Relaxed crystal structures

Ag2FeSiS4 (Pc), relaxed in r2SCAN:
{"group": "Pc", "cell": {"a": 6.436, "b": 6.607, "c": 10.084, "beta": 129.01}, "sites": [["Ag", "2a", 0, 0.1489, 0], ["Ag", "2a", 0.2359, 0.3214, 0.7452], ["Fe", "2a", 0.7458, 0.3178, 0.2396], ["Si", "2a", 0.5008, 0.1857, 0.4935], ["S", "2a", 0.1523, 0.1983, 0.4767], ["S", "2a", 0.4116, 0.3171, 0.2694], ["S", "2a", 0.6124, 0.1237, 0.0062], ["S", "2a", 0.8211, 0.3405, 0.7203]]}

Ag2FeGeSe4 (Pc), relaxed in r2SCAN:
{"group": "Pc", "cell": {"a": 6.8, "b": 7.034, "c": 10.71, "beta": 129.07}, "sites": [["Ag", "2a", 0, 0.1502, 0], ["Ag", "2a", 0.2411, 0.3342, 0.745], ["Fe", "2a", 0.7487, 0.3224, 0.24], ["Ge", "2a", 0.5028, 0.1808, 0.4961], ["Se", "2a", 0.1346, 0.1948, 0.4799], ["Se", "2a", 0.4074, 0.3177, 0.2595], ["Se", "2a", 0.616, 0.1442, 0.0043], ["Se", "2a", 0.8444, 0.3433, 0.7346]]}

AgFeS2 (P-4m2), relaxed in r2SCAN:
{"group": "P-4m2", "cell": {"a": 3.781, "c": 5.814}, "sites": [["Fe", "1a", 0, 0, 0], ["Ag", "1c", 0.5, 0.5, 0.5], ["S", "2g", 0, 0.5, 0.2128]]}

Ag5Fe3In2S10 (Pmm2), relaxed in r2SCAN:
{"group": "Pmm2", "cell": {"a": 19.355, "b": 3.887, "c": 5.911}, "sites": [["Fe", "1a", 0, 0, 0], ["Fe", "2e", 0.1903, 0, 0.0018], ["In", "2e", 0.3933, 0, 0.0086], ["S", "1b", 0, 0.5, 0.2026], ["S", "2f", 0.1908, 0.5, 0.2014], ["S", "2f", 0.3919, 0.5, 0.2654], ["S", "2e", 0.0952, 0, 0.7781], ["S", "2e", 0.2861, 0, 0.7763], ["S", "1c", 0.5, 0, 0.7758], ["Ag", "2f", 0.0955, 0.5, 0.5015], ["Ag", "2f", 0.2813, 0.5, 0.5034], ["Ag", "1d", 0.5, 0.5, 0.4971]]}

Ag5Fe3Ga2S10 (Pm), relaxed in r2SCAN:
{"group": "Pm", "cell": {"a": 7.021, "b": 3.747, "c": 16.179, "beta": 97.83}, "sites": [["Fe", "1a", 0, 0, 0], ["Fe", "1a", 0.7678, 0, 0.1932], ["Fe", "1a", 0.5474, 0, 0.3966], ["Ga", "1a", 0.9313, 0, 0.5931], ["Ga", "1a", 0.2559, 0, 0.7997], ["Ag", "1b", 0.5063, 0.5, -0.0028], ["Ag", "1b", 0.2718, 0.5, 0.2022], ["Ag", "1b", 0.0341, 0.5, 0.3906], ["Ag", "1b", 0.4443, 0.5, 0.6064], ["Ag", "1b", 0.7718, 0.5, 0.7999], ["S", "1a", 0.0503, 0, 0.1408], ["S", "1a", 0.8123, 0, 0.3333], ["S", "1a", 0.615, 0, 0.539], ["S", "1a", 0.9474, 0, 0.7353], ["S", "1a", 0.2789, 0, 0.942], ["S", "1b", 0.8398, 0.5, 0.9557], ["S", "1b", 0.6008, 0.5, 0.153], ["S", "1b", 0.3749, 0.5, 0.3584], ["S", "1b", 0.0802, 0.5, 0.5492], ["S", "1b", 0.4137, 0.5, 0.7604]]}

Ag5Fe3Al2S10 (Pm), relaxed in r2SCAN:
{"group": "Pm", "cell": {"a": 7.002, "b": 3.743, "c": 16.168, "beta": 97.91}, "sites": [["Fe", "1a", 0, 0, 0], ["Fe", "1a", 0.7678, 0, 0.1939], ["Fe", "1a", 0.5486, 0, 0.398], ["Al", "1a", 0.9334, 0, 0.5936], ["Al", "1a", 0.2612, 0, 0.8005], ["Ag", "1b", 0.5062, 0.5, 0.9979], ["Ag", "1b", 0.2712, 0.5, 0.2033], ["Ag", "1b", 0.0354, 0.5, 0.3921], ["Ag", "1b", 0.4465, 0.5, 0.6082], ["Ag", "1b", 0.7773, 0.5, 0.7988], ["S", "1a", 0.0501, 0, 0.141], ["S", "1a", 0.8133, 0, 0.3341], ["S", "1a", 0.619, 0, 0.5406], ["S", "1a", 0.9563, 0, 0.7346], ["S", "1a", 0.2783, 0, 0.941], ["S", "1b", 0.8392, 0.5, 0.9555], ["S", "1b", 0.6002, 0.5, 0.1536], ["S", "1b", 0.376, 0.5, 0.3595], ["S", "1b", 0.0789, 0.5, 0.5513], ["S", "1b", 0.4153, 0.5, 0.7628]]}

Ag3Zn4Fe3S10 (Pmm2), relaxed in r2SCAN:
{"group": "Pmm2", "cell": {"a": 3.794, "b": 3.816, "c": 28.163}, "sites": [["Fe", "1a", 0, 0, 0], ["S", "1b", 0, 0.5, 0.0411], ["Ag", "1d", 0.5, 0.5, 0.1015], ["S", "1c", 0.5, 0, 0.159], ["Zn", "1a", 0, 0, 0.2026], ["S", "1b", 0, 0.5, 0.2548], ["Fe", "1d", 0.5, 0.5, 0.3013], ["S", "1c", 0.5, 0, 0.3428], ["Ag", "1a", 0, 0, 0.4031], ["S", "1b", 0, 0.5, 0.4605], ["Zn", "1d", 0.5, 0.5, 0.5042], ["S", "1c", 0.5, 0, 0.5562], ["Fe", "1a", 0, 0, 0.6028], ["S", "1b", 0, 0.5, 0.6443], ["Ag", "1d", 0.5, 0.5, 0.7053], ["S", "1c", 0.5, 0, 0.7613], ["Zn", "1a", 0, 0, 0.8065], ["S", "1b", 0, 0.5, 0.8571], ["Zn", "1d", 0.5, 0.5, 0.9026], ["S", "1c", 0.5, 0, 0.9529]]}
